Relaxed structures from a DFT study of Si substituting for Co at the coincidence interface of B20 CoSi(001) with two sheets of graphene

They can include metastable forms and reference structures, such as a clean host or a free molecule. Learned potentials proposed many of the starting structures, and made any amorphous part.

A periodic cell (C60Co47Si49), relaxed in r2SCAN+rVV10 with the first 46 atoms held:
156
Lattice="8.7486 0 0 0 8.7486 0 1.9064 1.4703 21.3063" pbc="T T T"
C 3.593 1.201 15.536
C 2.238 1.596 15.544
C 1.842 2.95 15.548
C 3.99 8.596 15.549
C 5.925 1.786 15.564
C 4.571 2.179 15.555
C 8.259 2.369 15.584
C 6.903 2.764 15.576
C 9.238 3.348 15.565
C 4.177 3.535 15.566
C 2.821 3.928 15.556
C 6.508 4.119 15.555
C 5.155 4.514 15.559
C 8.843 4.702 15.559
C 7.488 5.097 15.554
C 2.426 5.284 15.564
C 9.821 5.679 15.573
C 4.761 5.868 15.554
C 3.407 6.262 15.568
C 7.092 6.451 15.572
C 5.738 6.847 15.556
C 9.427 7.034 15.595
C 8.072 7.43 15.605
C 3.01 7.617 15.573
C 1.655 8.012 15.579
C 5.343 8.201 15.555
C 7.677 8.786 15.586
C 6.32 9.18 15.57
C 10.008 9.366 15.568
C 8.655 9.762 15.577
Co 3.533 2.921 18.769
Co 7.903 2.899 18.754
Si 2.714 5.113 18.761
Si 7.092 5.099 18.757
Co 3.523 7.294 18.759
Co 7.903 7.28 18.751
Si 2.715 9.491 18.763
Si 7.088 9.472 18.757
Si 5.713 2.848 19.347
Si 10.085 2.848 19.347
Si 5.711 7.226 19.334
Si 10.083 7.224 19.342
Co 4.876 5.074 19.565
Co 9.248 5.068 19.566
Co 4.873 9.445 19.571
Co 9.249 9.444 19.57
Co 3.857 0.491 0.413
Co 8.231 0.492 0.414
Si 2.978 2.718 0.361
Si 7.352 2.717 0.363
Co 3.858 4.865 0.413
Co 8.231 4.864 0.412
Si 2.979 7.091 0.362
Si 7.352 7.091 0.363
Co 1.657 1.401 1.7
Co 6.031 1.401 1.698
Si 0.791 3.546 1.744
Si 5.166 3.546 1.744
Co 1.658 5.776 1.695
Co 6.032 5.774 1.697
Si 0.793 7.922 1.742
Si 5.165 7.92 1.742
Si 3.799 1.359 2.549
Si 8.174 5.729 2.547
Si 8.174 1.36 2.551
Co 2.932 3.589 2.595
Co 7.305 3.593 2.599
Si 3.797 5.732 2.551
Co 2.931 7.967 2.601
Co 7.304 7.97 2.597
Si 1.607 0.529 3.933
Si 5.988 0.544 3.925
Co 0.745 2.677 3.879
Co 5.116 2.683 3.881
Si 1.615 4.911 3.917
Si 5.988 4.916 3.927
Co 0.74 7.049 3.868
Co 5.111 7.055 3.874
Si 2.972 2.724 4.729
Si 7.359 2.736 4.738
Si 2.975 7.106 4.747
Si 7.348 7.1 4.718
Co 3.841 0.5 4.779
Co 8.22 0.495 4.776
Co 3.845 4.872 4.782
Co 8.228 4.873 4.785
Co 1.661 1.394 6.068
Co 6.056 1.424 6.056
Si 0.785 3.55 6.126
Si 5.185 3.576 6.123
Co 1.648 5.783 6.051
Co 6.049 5.795 6.054
Si 5.157 7.943 6.097
Si 0.763 7.891 6.155
Si 8.185 1.346 6.931
Si 3.825 1.373 6.907
Co 2.942 3.572 6.906
Co 7.318 3.626 6.947
Si 3.764 5.749 6.922
Si 8.231 5.824 6.929
Co 7.289 7.961 6.906
Co 2.899 7.968 6.974
Co 0.752 2.683 8.245
Co 5.199 2.689 8.235
Co 5.117 7.062 8.18
Si 1.666 4.836 8.392
Si 1.693 0.612 8.459
Si 6.028 4.901 8.452
Si 6.059 9.295 8.454
Si 3.033 2.679 9.042
Si 7.393 2.666 9.049
Co 3.825 4.857 8.999
Co 8.306 5.055 9.002
Si 7.169 7.043 9.018
Co 8.29 9.075 9.001
Co 3.867 9.269 8.984
Si 3.084 7.076 9.145
Si 9.459 7.119 9.471
C 3.51 1.071 12.279
C 7.198 1.26 12.332
C 5.845 1.655 12.284
C 9.531 1.843 12.33
C 8.177 2.238 12.332
C 3.115 2.426 12.272
C 1.76 2.822 12.291
C 5.449 3.008 12.268
C 4.095 3.403 12.254
C 7.781 3.592 12.315
C 6.426 3.987 12.294
C 1.365 4.176 12.304
C 8.759 4.571 12.329
C 3.699 4.759 12.257
C 2.344 5.154 12.303
C 6.032 5.341 12.301
C 4.679 5.738 12.284
C 7.009 6.32 12.344
C 4.283 7.091 12.316
C 2.929 7.486 12.348
C 6.615 7.675 12.336
C 5.261 8.07 12.305
C 2.532 8.841 12.335
C 4.866 9.423 12.273
C 8.363 5.924 12.368
C 1.951 6.507 12.362
C 9.342 6.904 12.385
C 8.947 8.262 12.395
C 7.593 8.655 12.366
C 1.178 9.239 12.362
Si 3.525 2.021 20.861
Si 7.898 2.016 20.858
Co 2.643 4.163 20.852
Co 7.018 4.158 20.851
Si 3.525 6.396 20.856
Si 7.898 6.391 20.854
Co 2.642 8.536 20.851
Co 7.018 8.53 20.85

A periodic cell (C60Co47Si49), relaxed in r2SCAN+rVV10 with the first 46 atoms held:
156
Lattice="8.7486 0 0 0 8.7486 0 1.9064 1.4703 21.3063" pbc="T T T"
C 3.593 1.201 15.536
C 2.238 1.596 15.544
C 1.842 2.95 15.548
C 3.99 8.596 15.549
C 5.925 1.786 15.564
C 4.571 2.179 15.555
C 8.259 2.369 15.584
C 6.903 2.764 15.576
C 9.238 3.348 15.565
C 4.177 3.535 15.566
C 2.821 3.928 15.556
C 6.508 4.119 15.555
C 5.155 4.514 15.559
C 8.843 4.702 15.559
C 7.488 5.097 15.554
C 2.426 5.284 15.564
C 9.821 5.679 15.573
C 4.761 5.868 15.554
C 3.407 6.262 15.568
C 7.092 6.451 15.572
C 5.738 6.847 15.556
C 9.427 7.034 15.595
C 8.072 7.43 15.605
C 3.01 7.617 15.573
C 1.655 8.012 15.579
C 5.343 8.201 15.555
C 7.677 8.786 15.586
C 6.32 9.18 15.57
C 10.008 9.366 15.568
C 8.655 9.762 15.577
Co 3.533 2.921 18.769
Co 7.903 2.899 18.754
Si 2.714 5.113 18.761
Si 7.092 5.099 18.757
Co 3.523 7.294 18.759
Co 7.903 7.28 18.751
Si 2.715 9.491 18.763
Si 7.088 9.472 18.757
Si 5.713 2.848 19.347
Si 10.085 2.848 19.347
Si 5.711 7.226 19.334
Si 10.083 7.224 19.342
Co 4.876 5.074 19.565
Co 9.248 5.068 19.566
Co 4.873 9.445 19.571
Co 9.249 9.444 19.57
Co 3.858 0.49 0.413
Co 8.232 0.49 0.415
Si 2.979 2.718 0.361
Si 7.353 2.718 0.363
Co 3.858 4.866 0.413
Co 8.232 4.865 0.413
Si 2.979 7.091 0.363
Si 7.352 7.09 0.363
Co 1.659 1.401 1.699
Co 6.033 1.4 1.695
Si 0.792 3.548 1.744
Si 5.168 3.546 1.741
Co 1.658 5.776 1.7
Co 6.032 5.773 1.698
Si 0.794 7.921 1.746
Si 5.166 7.918 1.744
Si 3.801 1.355 2.548
Si 8.175 5.733 2.55
Si 8.172 1.357 2.553
Co 2.931 3.595 2.598
Co 7.306 3.593 2.602
Si 3.802 5.734 2.551
Co 2.932 7.966 2.6
Co 7.307 7.962 2.596
Si 1.616 0.541 3.928
Si 5.99 0.536 3.916
Co 0.739 2.681 3.876
Co 5.115 2.674 3.868
Si 1.616 4.918 3.927
Si 5.983 4.903 3.934
Co 5.12 7.05 3.88
Co 0.744 7.056 3.882
Si 2.977 2.726 4.72
Si 7.351 2.731 4.747
Si 2.987 7.11 4.74
Si 7.348 7.096 4.729
Co 3.855 0.499 4.787
Co 8.221 0.496 4.781
Co 3.847 4.87 4.779
Co 8.217 4.873 4.78
Co 6.024 1.408 6.048
Co 1.679 1.42 6.055
Si 0.786 3.568 6.1
Co 1.686 5.797 6.06
Co 6.036 5.767 6.071
Si 0.814 7.95 6.123
Si 5.161 7.923 6.126
Si 5.14 3.516 6.154
Si 8.14 1.374 6.915
Si 3.86 1.451 6.933
Co 2.92 3.59 6.912
Si 3.813 5.72 6.939
Si 8.202 5.744 6.908
Co 7.317 7.941 6.903
Co 2.949 8.002 6.95
Co 7.273 3.591 6.978
Co 0.745 2.684 8.181
Co 0.828 7.062 8.235
Co 5.126 7.059 8.249
Si 6.038 9.214 8.381
Si 1.69 4.921 8.462
Si 6.069 4.987 8.465
Si 1.66 9.275 8.454
Co 3.933 0.692 9.014
Si 2.799 2.675 9.02
Co 3.919 4.709 9.025
Co 8.245 4.887 8.985
Si 7.408 7.046 9.036
Co 8.203 9.221 8.976
Si 7.463 2.689 9.145
Si 3.018 7.051 9.058
Si 5.097 2.747 9.481
C 3.438 1.027 12.332
C 7.125 1.215 12.328
C 9.458 1.8 12.302
C 8.104 2.195 12.321
C 1.688 2.779 12.309
C 7.708 3.55 12.317
C 6.355 3.947 12.347
C 1.293 4.133 12.29
C 8.688 4.529 12.278
C 3.624 4.715 12.324
C 2.27 5.111 12.298
C 5.959 5.298 12.321
C 4.605 5.694 12.314
C 8.292 5.883 12.277
C 6.937 6.277 12.296
C 1.875 6.465 12.285
C 9.271 6.861 12.276
C 4.21 7.047 12.313
C 2.855 7.443 12.3
C 6.542 7.63 12.3
C 5.187 8.025 12.315
C 8.876 8.215 12.28
C 7.521 8.61 12.296
C 2.459 8.798 12.304
C 1.106 9.194 12.292
C 4.793 9.378 12.332
C 5.772 1.608 12.352
C 3.042 2.382 12.35
C 5.375 2.965 12.36
C 4.018 3.361 12.369
Co 7.019 4.158 20.85
Si 3.525 2.02 20.861
Si 7.898 2.016 20.856
Co 2.644 4.163 20.853
Si 3.526 6.396 20.858
Si 7.899 6.391 20.854
Co 2.642 8.536 20.852
Co 7.018 8.53 20.85

A periodic cell (C60Co47Si49), relaxed in r2SCAN+rVV10 with the first 46 atoms held:
156
Lattice="8.7486 0 0 0 8.7486 0 1.9064 1.4703 21.3063" pbc="T T T"
C 3.593 1.201 15.536
C 2.238 1.596 15.544
C 1.842 2.95 15.548
C 3.99 8.596 15.549
C 5.925 1.786 15.564
C 4.571 2.179 15.555
C 8.259 2.369 15.584
C 6.903 2.764 15.576
C 9.238 3.348 15.565
C 4.177 3.535 15.566
C 2.821 3.928 15.556
C 6.508 4.119 15.555
C 5.155 4.514 15.559
C 8.843 4.702 15.559
C 7.488 5.097 15.554
C 2.426 5.284 15.564
C 9.821 5.679 15.573
C 4.761 5.868 15.554
C 3.407 6.262 15.568
C 7.092 6.451 15.572
C 5.738 6.847 15.556
C 9.427 7.034 15.595
C 8.072 7.43 15.605
C 3.01 7.617 15.573
C 1.655 8.012 15.579
C 5.343 8.201 15.555
C 7.677 8.786 15.586
C 6.32 9.18 15.57
C 10.008 9.366 15.568
C 8.655 9.762 15.577
Co 3.533 2.921 18.769
Co 7.903 2.899 18.754
Si 2.714 5.113 18.761
Si 7.092 5.099 18.757
Co 3.523 7.294 18.759
Co 7.903 7.28 18.751
Si 2.715 9.491 18.763
Si 7.088 9.472 18.757
Si 5.713 2.848 19.347
Si 10.085 2.848 19.347
Si 5.711 7.226 19.334
Si 10.083 7.224 19.342
Co 4.876 5.074 19.565
Co 9.248 5.068 19.566
Co 4.873 9.445 19.571
Co 9.249 9.444 19.57
Co 3.855 0.487 0.417
Co 8.23 0.487 0.416
Si 2.975 2.716 0.363
Si 7.35 2.714 0.363
Co 3.854 4.862 0.416
Co 8.229 4.862 0.416
Si 2.976 7.087 0.365
Si 7.349 7.087 0.364
Co 1.653 1.397 1.702
Co 6.027 1.396 1.699
Si 0.789 3.543 1.749
Si 5.161 3.543 1.745
Co 1.654 5.771 1.705
Co 6.027 5.77 1.702
Si 0.788 7.915 1.749
Si 5.161 7.913 1.747
Si 8.171 1.353 2.548
Si 3.793 1.352 2.553
Co 2.926 3.587 2.608
Co 7.301 3.59 2.599
Si 3.796 5.725 2.557
Si 8.169 5.728 2.555
Co 2.928 7.956 2.606
Co 7.3 7.958 2.603
Si 1.611 0.531 3.924
Si 5.972 0.529 3.917
Co 0.735 2.673 3.887
Co 5.106 2.677 3.881
Si 1.609 4.905 3.936
Si 5.982 4.91 3.934
Co 0.739 7.042 3.887
Co 5.114 7.044 3.888
Si 2.971 2.719 4.745
Si 7.335 2.726 4.716
Si 2.972 7.083 4.741
Si 7.347 7.095 4.746
Co 3.837 0.487 4.778
Co 8.215 0.475 4.763
Co 3.844 4.861 4.797
Co 8.215 4.869 4.79
Co 6.015 1.391 6.043
Co 1.656 1.397 6.067
Si 5.154 3.545 6.129
Si 0.789 3.557 6.145
Co 1.65 5.764 6.078
Co 6.049 5.781 6.08
Si 0.786 7.918 6.129
Si 5.163 7.914 6.124
Si 8.162 1.407 6.812
Si 3.804 1.346 6.92
Co 7.296 3.578 6.916
Si 3.786 5.715 6.949
Si 8.186 5.739 6.934
Co 2.931 7.931 6.926
Co 2.916 3.565 6.963
Co 7.318 8.027 7.007
Co 5.135 7.038 8.247
Co 5.155 2.643 8.254
Co 9.418 2.578 8.268
Co 9.467 7.111 8.282
Si 5.955 4.861 8.438
Si 5.926 9.248 8.408
Si 1.738 9.293 8.355
Si 1.613 4.883 8.49
Co 8.194 4.839 9.011
Si 2.983 2.642 9.083
Si 7.28 2.784 9.074
Co 3.783 4.829 9.053
Si 7.25 6.857 9.096
Si 2.968 7.017 9.065
Si 8.275 9.073 9.112
Co 3.808 9.211 9.052
C 3.902 5.055 12.244
C 5.069 0.973 12.268
C 8.755 1.16 12.328
C 7.401 1.554 12.316
C 2.339 1.744 12.303
C 9.734 2.139 12.314
C 4.673 2.327 12.277
C 3.318 2.721 12.284
C 7.006 2.909 12.296
C 5.651 3.304 12.273
C 9.339 3.493 12.311
C 7.986 3.888 12.307
C 2.922 4.076 12.27
C 1.568 4.472 12.297
C 5.257 4.659 12.252
C 7.589 5.242 12.302
C 6.235 5.637 12.278
C 1.174 5.826 12.308
C 8.569 6.222 12.325
C 3.507 6.411 12.268
C 2.151 6.805 12.293
C 5.839 6.991 12.279
C 4.485 7.387 12.265
C 8.172 7.575 12.34
C 6.817 7.97 12.312
C 1.756 8.159 12.309
C 9.15 8.554 12.335
C 4.089 8.742 12.255
C 2.733 9.138 12.285
C 6.422 9.324 12.299
Si 3.523 2.018 20.862
Si 7.895 2.014 20.858
Co 2.642 4.162 20.854
Co 7.016 4.156 20.853
Si 3.523 6.394 20.859
Si 7.896 6.389 20.856
Co 2.641 8.534 20.854
Co 7.016 8.528 20.852

A periodic cell (C60Co48Si48), relaxed in r2SCAN+rVV10 with the first 46 atoms held:
156
Lattice="8.7486 0 0 0 8.7486 0 1.9064 1.4703 21.3063" pbc="T T T"
C 3.593 1.201 15.536
C 2.238 1.596 15.544
C 1.842 2.95 15.548
C 3.99 8.596 15.549
C 5.925 1.786 15.564
C 4.571 2.179 15.555
C 8.259 2.369 15.584
C 6.903 2.764 15.576
C 9.238 3.348 15.565
C 4.177 3.535 15.566
C 2.821 3.928 15.556
C 6.508 4.119 15.555
C 5.155 4.514 15.559
C 8.843 4.702 15.559
C 7.488 5.097 15.554
C 2.426 5.284 15.564
C 9.821 5.679 15.573
C 4.761 5.868 15.554
C 3.407 6.262 15.568
C 7.092 6.451 15.572
C 5.738 6.847 15.556
C 9.427 7.034 15.595
C 8.072 7.43 15.605
C 3.01 7.617 15.573
C 1.655 8.012 15.579
C 5.343 8.201 15.555
C 7.677 8.786 15.586
C 6.32 9.18 15.57
C 10.008 9.366 15.568
C 8.655 9.762 15.577
Co 3.533 2.921 18.769
Co 7.903 2.899 18.754
Si 2.714 5.113 18.761
Si 7.092 5.099 18.757
Co 3.523 7.294 18.759
Co 7.903 7.28 18.751
Si 2.715 9.491 18.763
Si 7.088 9.472 18.757
Si 5.713 2.848 19.347
Si 10.085 2.848 19.347
Si 5.711 7.226 19.334
Si 10.083 7.224 19.342
Co 4.876 5.074 19.565
Co 9.248 5.068 19.566
Co 4.873 9.445 19.571
Co 9.249 9.444 19.57
Co 3.856 0.488 0.421
Co 8.23 0.489 0.422
Si 2.976 2.717 0.366
Si 7.35 2.716 0.368
Co 3.857 4.863 0.42
Co 8.23 4.863 0.42
Si 2.977 7.09 0.368
Si 7.35 7.09 0.369
Co 1.657 1.4 1.707
Co 6.03 1.398 1.706
Co 1.656 5.774 1.707
Co 6.03 5.772 1.705
Si 0.789 3.544 1.754
Si 5.163 3.543 1.753
Si 0.789 7.918 1.754
Si 5.163 7.917 1.753
Si 3.797 1.354 2.562
Si 8.171 1.355 2.562
Co 2.927 3.589 2.611
Co 7.301 3.589 2.611
Si 3.797 5.728 2.562
Si 8.171 5.729 2.562
Co 2.928 7.963 2.611
Co 7.301 7.963 2.611
Si 1.611 0.536 3.94
Si 5.984 0.535 3.94
Co 0.74 2.675 3.891
Co 5.114 2.675 3.891
Si 1.61 4.91 3.94
Si 5.984 4.909 3.94
Co 0.74 7.05 3.89
Co 5.114 7.049 3.89
Si 2.977 2.721 4.75
Si 7.35 2.722 4.748
Si 2.976 7.095 4.748
Si 7.35 7.095 4.748
Co 3.843 0.491 4.796
Co 8.218 0.492 4.795
Co 3.843 4.864 4.797
Co 8.218 4.865 4.795
Co 1.67 1.403 6.082
Co 6.043 1.402 6.08
Si 0.789 3.549 6.136
Si 5.163 3.547 6.136
Co 1.669 5.775 6.082
Co 6.042 5.775 6.08
Si 0.789 7.923 6.133
Si 5.163 7.922 6.134
Si 3.805 1.34 6.948
Si 8.179 1.347 6.943
Si 3.803 5.714 6.948
Si 8.176 5.719 6.946
Co 7.297 7.952 6.949
Co 2.922 3.574 6.958
Co 7.296 3.576 6.953
Co 2.921 7.948 6.952
Co 0.783 2.667 8.245
Co 5.155 2.662 8.243
Co 0.78 7.038 8.239
Co 5.154 7.037 8.239
Si 1.615 4.886 8.47
Si 5.988 4.886 8.465
Si 1.623 9.26 8.464
Si 5.996 9.257 8.468
Si 7.371 2.63 9.047
Co 8.176 4.83 9.047
Si 2.994 6.997 9.048
Si 7.369 7.013 9.047
Co 8.193 9.206 9.039
Si 2.999 2.62 9.054
Co 3.807 4.818 9.054
Co 3.814 9.186 9.051
C 5.027 0.885 12.246
C 5.609 3.216 12.244
C 7.943 3.799 12.25
C 2.88 3.988 12.245
C 5.215 4.571 12.225
C 3.86 4.967 12.22
C 7.547 5.154 12.249
C 6.192 5.549 12.241
C 3.465 6.323 12.241
C 5.796 6.903 12.249
C 4.443 7.299 12.242
C 4.047 8.654 12.23
C 2.691 9.05 12.244
C 8.713 1.072 12.253
C 7.358 1.466 12.263
C 2.296 1.656 12.261
C 9.692 2.051 12.258
C 4.631 2.239 12.255
C 3.276 2.634 12.259
C 6.963 2.82 12.254
C 9.298 3.405 12.261
C 1.526 4.384 12.261
C 1.132 5.738 12.264
C 8.527 6.133 12.272
C 2.109 6.717 12.255
C 8.13 7.486 12.281
C 6.775 7.882 12.27
C 1.714 8.071 12.258
C 9.108 8.465 12.264
C 6.379 9.236 12.267
Si 3.523 2.019 20.865
Si 7.897 2.015 20.861
Co 2.642 4.162 20.856
Co 7.017 4.157 20.855
Si 3.524 6.395 20.861
Si 7.897 6.39 20.858
Co 2.641 8.535 20.856
Co 7.016 8.53 20.854

A slab (C60Co48Si48), relaxed in r2SCAN+rVV10 with the first 46 atoms held:
156
Lattice="8.7486 0 0 0 8.7486 0 0 0 31.25" pbc="T T F"
C 6.32 0.432 9.846
C 1.26 0.618 9.844
C 3.593 1.201 9.812
C 2.238 1.596 9.82
C 5.925 1.786 9.84
C 4.572 2.179 9.831
C 1.842 2.95 9.824
C 0.49 3.348 9.842
C 4.177 3.535 9.842
C 2.821 3.928 9.833
C 6.508 4.119 9.832
C 5.155 4.514 9.836
C 0.094 4.702 9.836
C 7.488 5.097 9.831
C 2.426 5.284 9.84
C 1.072 5.679 9.85
C 4.761 5.868 9.831
C 3.407 6.262 9.844
C 7.092 6.451 9.848
C 5.738 6.847 9.832
C 3.01 7.617 9.849
C 5.343 8.201 9.832
C 3.99 8.596 9.825
C 7.677 0.038 9.863
C 8.655 1.014 9.854
C 8.259 2.369 9.861
C 6.902 2.764 9.853
C 0.679 7.034 9.872
C 8.072 7.43 9.881
C 1.655 8.012 9.856
Si 2.714 0.743 13.039
Si 7.088 0.723 13.034
Co 3.533 2.921 13.045
Co 7.903 2.899 13.03
Si 2.714 5.113 13.038
Si 7.092 5.099 13.033
Co 3.523 7.294 13.036
Co 7.903 7.28 13.028
Si 1.336 2.848 13.624
Si 5.713 2.848 13.624
Si 1.334 7.224 13.619
Si 5.711 7.226 13.611
Co 0.5 0.696 13.847
Co 4.873 0.696 13.848
Co 0.5 5.068 13.842
Co 4.875 5.074 13.842
C 2.64 0.165 6.483
C 1.285 0.56 6.485
C 4.973 0.748 6.481
C 3.618 1.143 6.479
C 7.306 1.331 6.486
C 5.951 1.726 6.483
C 0.89 1.914 6.484
C 8.284 2.309 6.486
C 3.223 2.498 6.479
C 1.869 2.893 6.481
C 5.556 3.081 6.482
C 4.202 3.476 6.48
C 7.889 3.664 6.485
C 6.534 4.059 6.484
C 1.473 4.247 6.483
C 0.119 4.643 6.485
C 3.806 4.831 6.481
C 2.452 5.226 6.483
C 6.139 5.414 6.484
C 4.785 5.809 6.482
C 8.472 5.997 6.487
C 7.118 6.392 6.486
C 2.057 6.58 6.486
C 0.702 6.975 6.488
C 4.39 7.164 6.483
C 3.035 7.559 6.484
C 6.723 7.747 6.486
C 5.368 8.142 6.483
C 0.307 8.33 6.489
C 7.701 8.725 6.488
Co 7.006 4.149 15.148
Co 7.005 8.522 15.148
Si 3.519 2.003 15.161
Si 7.893 1.998 15.158
Co 2.63 4.155 15.151
Si 3.52 6.379 15.157
Si 7.894 6.375 15.154
Co 2.63 8.528 15.15
Co 1.384 1.938 16.028
Co 5.76 1.937 16.027
Si 0.498 4.178 15.965
Si 4.872 4.178 15.963
Co 1.384 6.311 16.026
Co 5.76 6.311 16.025
Si 0.498 8.551 15.965
Si 4.873 8.551 15.965
Co 3.567 2.86 17.31
Co 7.941 2.858 17.309
Co 3.566 7.233 17.31
Co 7.941 7.232 17.308
Si 2.697 0.629 17.365
Si 7.072 0.628 17.365
Si 2.697 5.004 17.365
Si 7.072 5.003 17.365
Co 0.46 0.677 18.222
Co 4.835 0.677 18.222
Si 1.331 2.814 18.173
Si 5.705 2.814 18.173
Co 0.46 5.052 18.222
Co 4.835 5.052 18.222
Si 1.33 7.188 18.172
Si 5.705 7.188 18.172
Co 2.644 4.133 19.501
Co 7.019 4.133 19.501
Co 2.644 8.507 19.5
Co 7.019 8.507 19.5
Si 3.518 1.995 19.551
Si 7.892 1.994 19.551
Si 3.518 6.369 19.551
Si 7.892 6.369 19.551
Co 1.377 1.948 20.417
Co 5.751 1.948 20.417
Si 0.51 4.182 20.361
Si 4.884 4.182 20.361
Co 1.377 6.322 20.417
Co 5.751 6.322 20.417
Si 0.51 8.556 20.361
Si 4.884 8.556 20.361
Co 3.577 2.872 21.692
Co 7.951 2.872 21.692
Co 3.577 7.247 21.692
Co 7.951 7.247 21.692
Si 2.688 0.635 21.76
Si 7.062 0.634 21.76
Si 2.688 5.009 21.76
Si 7.062 5.009 21.76
Co 0.445 0.658 22.583
Co 4.819 0.658 22.583
Si 1.324 2.809 22.574
Si 5.699 2.809 22.574
Co 0.445 5.032 22.583
Co 4.819 5.032 22.583
Si 1.324 7.183 22.574
Si 5.699 7.183 22.574
Co 2.682 4.104 23.859
Co 7.056 4.104 23.859
Co 2.682 8.478 23.859
Co 7.056 8.478 23.859
Si 3.552 1.961 24.118
Si 7.926 1.961 24.118
Si 3.552 6.335 24.118
Si 7.926 6.335 24.118
Co 1.363 1.9 24.697
Co 5.737 1.9 24.697
Si 0.542 4.104 24.747
Si 4.917 4.104 24.747
Co 1.363 6.274 24.697
Co 5.737 6.274 24.697
Si 0.542 8.479 24.747
Si 4.917 8.479 24.747

A slab (C60Co47Si49, net moment 2.2 μB), relaxed in r2SCAN+rVV10 with the first 46 atoms held:
156
Lattice="8.7486 0 0 0 8.7486 0 0 0 31.25" pbc="T T F"
C 6.32 0.431 9.846
C 1.259 0.617 9.844
C 3.593 1.201 9.812
C 2.238 1.596 9.82
C 5.925 1.786 9.84
C 4.571 2.179 9.831
C 1.842 2.95 9.824
C 0.489 3.348 9.842
C 4.177 3.535 9.842
C 2.821 3.928 9.833
C 6.508 4.119 9.832
C 5.155 4.514 9.836
C 0.094 4.702 9.836
C 7.488 5.097 9.831
C 2.426 5.284 9.84
C 1.072 5.679 9.85
C 4.761 5.868 9.831
C 3.407 6.262 9.844
C 7.092 6.451 9.848
C 5.738 6.847 9.833
C 3.01 7.617 9.849
C 5.343 8.201 9.832
C 3.99 8.596 9.825
C 7.677 0.037 9.863
C 8.655 1.013 9.854
C 8.259 2.369 9.861
C 6.903 2.764 9.853
C 0.678 7.034 9.872
C 8.072 7.43 9.881
C 1.655 8.012 9.856
Si 2.715 0.742 13.039
Si 7.088 0.723 13.034
Co 3.533 2.921 13.045
Co 7.903 2.899 13.03
Si 2.714 5.113 13.038
Si 7.092 5.099 13.033
Co 3.523 7.294 13.036
Co 7.903 7.28 13.028
Si 1.336 2.848 13.624
Si 5.713 2.848 13.624
Si 1.334 7.224 13.619
Si 5.711 7.226 13.61
Co 0.5 0.695 13.847
Co 4.873 0.696 13.848
Co 0.499 5.068 13.842
Co 4.876 5.074 13.842
C 2.572 0.162 6.483
C 1.218 0.558 6.486
C 4.905 0.746 6.481
C 3.551 1.141 6.479
C 7.238 1.329 6.486
C 5.884 1.724 6.483
C 0.823 1.912 6.484
C 8.217 2.307 6.486
C 3.156 2.495 6.479
C 1.801 2.89 6.481
C 5.489 3.079 6.482
C 4.134 3.474 6.48
C 7.822 3.662 6.485
C 6.467 4.057 6.484
C 1.406 4.245 6.483
C 0.052 4.64 6.485
C 3.739 4.828 6.481
C 2.384 5.223 6.483
C 6.072 5.412 6.484
C 4.717 5.807 6.482
C 8.405 5.995 6.487
C 7.05 6.39 6.486
C 1.989 6.578 6.486
C 0.635 6.973 6.488
C 4.322 7.161 6.483
C 2.968 7.556 6.484
C 6.655 7.745 6.486
C 5.301 8.14 6.483
C 0.24 8.328 6.489
C 7.634 8.723 6.488
Co 7.006 4.149 15.149
Co 7.005 8.522 15.149
Si 3.52 2.003 15.16
Si 7.893 1.998 15.157
Co 2.631 4.155 15.151
Si 3.52 6.379 15.157
Si 7.894 6.375 15.154
Co 2.631 8.527 15.151
Co 1.385 1.937 16.026
Co 5.76 1.937 16.027
Si 0.498 4.177 15.963
Si 4.872 4.178 15.963
Co 1.385 6.312 16.026
Co 5.76 6.311 16.026
Si 0.498 8.55 15.965
Si 4.873 8.55 15.965
Co 3.564 2.859 17.311
Co 7.938 2.859 17.308
Co 3.565 7.234 17.312
Co 7.939 7.233 17.31
Si 2.696 0.628 17.366
Si 7.07 0.626 17.365
Si 2.697 5.005 17.366
Si 7.07 5.004 17.364
Co 0.458 0.673 18.22
Co 4.837 0.674 18.223
Si 1.331 2.815 18.165
Si 5.704 2.816 18.172
Co 0.46 5.055 18.218
Co 4.833 5.051 18.222
Si 1.331 7.191 18.173
Si 5.706 7.188 18.174
Si 3.52 1.993 19.546
Si 7.882 1.994 19.537
Co 2.646 4.133 19.503
Co 7.019 4.141 19.501
Co 2.647 8.507 19.506
Co 7.028 8.505 19.508
Si 3.518 6.369 19.552
Si 7.893 6.372 19.555
Si 0.502 4.188 20.339
Co 1.369 1.937 20.396
Co 5.754 1.946 20.41
Si 4.88 4.181 20.362
Co 1.381 6.323 20.424
Co 5.746 6.327 20.422
Si 0.511 8.557 20.367
Si 4.887 8.552 20.358
Co 3.567 2.855 21.689
Co 7.939 2.866 21.679
Co 3.577 7.246 21.705
Co 7.967 7.25 21.708
Si 2.698 0.636 21.752
Si 7.075 0.627 21.755
Si 2.703 5.013 21.773
Si 7.062 5.013 21.753
Si 5.702 2.817 22.547
Si 1.331 2.857 22.462
Co 4.835 0.642 22.586
Co 0.453 5.031 22.574
Co 4.83 5.029 22.589
Si 1.344 7.194 22.565
Si 5.699 7.177 22.583
Co 0.485 0.729 22.658
Co 2.583 4.046 23.885
Co 7.057 4.1 23.876
Co 2.654 8.529 23.888
Co 7.047 8.486 23.88
Si 3.638 2.006 24.028
Si 7.845 1.97 24.015
Si 3.555 6.332 24.134
Si 7.896 6.318 24.079
Co 5.729 1.905 24.702
Co 1.379 6.284 24.665
Co 5.724 6.275 24.704
Si 1.429 1.762 24.803
Si 4.887 4.118 24.761
Si 0.45 4.24 24.78
Si 0.421 8.318 24.788
Si 4.902 8.479 24.772
